Relaxed crystal structures

H2Si2O3 (I213), relaxed in r2SCAN:
{"group": "I2_13", "cell": {"a": 8.544}, "sites": [["Si", "8a", 0.1568, 0.1568, 0.1568], ["H", "8a", 0.2561, 0.2561, 0.2561], ["O", "12b", 0.1064, 0, 0.25]]}

H2Si3O5 (Ama2), relaxed in r2SCAN:
{"group": "Ama2", "cell": {"a": 8.957, "b": 10.178, "c": 10.137}, "sites": [["Si", "4a", 0, 0, 0], ["Si", "4b", 0.25, 0.1031, 0.1838], ["Si", "4b", 0.25, 0.8172, 0.8979], ["O", "8c", 0.1024, 0.0929, 0.0924], ["O", "8c", 0.1025, 0.9085, 0.9074], ["O", "4b", 0.25, 0.2441, 0.2565], ["H", "4b", 0.25, 0.9965, 0.282], ["H", "4b", 0.25, 0.7201, 0.0054]]}

Si2O3F2 (I213), relaxed in r2SCAN:
{"group": "I2_13", "cell": {"a": 8.559}, "sites": [["Si", "8a", 0.1578, 0.1578, 0.1578], ["F", "8a", 0.2641, 0.2641, 0.2641], ["O", "12b", 0.1178, 0, 0.25]]}

HSi2O3F (C2), relaxed in r2SCAN:
{"group": "I2", "cell": {"a": 8.387, "b": 8.397, "c": 8.863, "beta": 90.88}, "sites": [["Si", "4c", 0.9147, 0.157, 0.1559], ["Si", "4c", 0.911, 0.8416, 0.3462], ["H", "4c", 0.0183, 0.2586, 0.2497], ["F", "4c", 0.0252, 0.7267, 0.2572], ["O", "4c", 0.8725, 0.9944, 0.2444], ["O", "4c", 0.7495, 0.2478, 0.1159], ["O", "2a", 0, 0.1111, 0], ["O", "2b", 0, 0.8951, 0.5]]}

Si3O5F2 (Ama2), relaxed in r2SCAN:
{"group": "Ama2", "cell": {"a": 8.966, "b": 10.152, "c": 10.134}, "sites": [["Si", "4a", 0, 0, 0], ["Si", "4b", 0.25, 0.1043, 0.1812], ["Si", "4b", 0.25, 0.8195, 0.8964], ["O", "8c", 0.1026, 0.093, 0.0919], ["O", "8c", 0.1025, 0.9085, 0.9072], ["O", "4b", 0.25, 0.2414, 0.2592], ["F", "4b", 0.25, 0.9871, 0.2837], ["F", "4b", 0.25, 0.7176, 0.014]]}

HSi3O5F (Ama2), relaxed in r2SCAN:
{"group": "Ama2", "cell": {"a": 8.988, "b": 11.771, "c": 7.916}, "sites": [["Si", "4a", 0, 0, 0], ["Si", "4b", 0.25, 0.1096, 0.2257], ["Si", "4b", 0.25, 0.8444, 0.8984], ["O", "8c", 0.103, 0.0793, 0.1174], ["O", "8c", 0.1024, 0.9209, 0.8802], ["O", "4b", 0.25, 0.2451, 0.261], ["H", "4b", 0.25, 1.0471, 0.386], ["F", "4b", 0.25, 0.7912, 0.0827]]}

SiB2O5 (Cc), relaxed in r2SCAN:
{"group": "Cc", "cell": {"a": 9.233, "b": 9.215, "c": 8.056, "beta": 94.68}, "sites": [["Si", "4a", 0, 0.0049, 0], ["B", "4a", 0.8405, 0.1378, 0.2368], ["B", "4a", 0.1392, 0.8392, 0.2613], ["O", "4a", 0.8649, 0.0744, 0.0888], ["O", "4a", 0.1207, 0.9329, 0.1298], ["O", "4a", 0.9355, 0.1197, 0.3746], ["O", "4a", 0.0769, 0.8643, 0.4062], ["O", "4a", 0.7196, 0.2182, 0.2475]]}
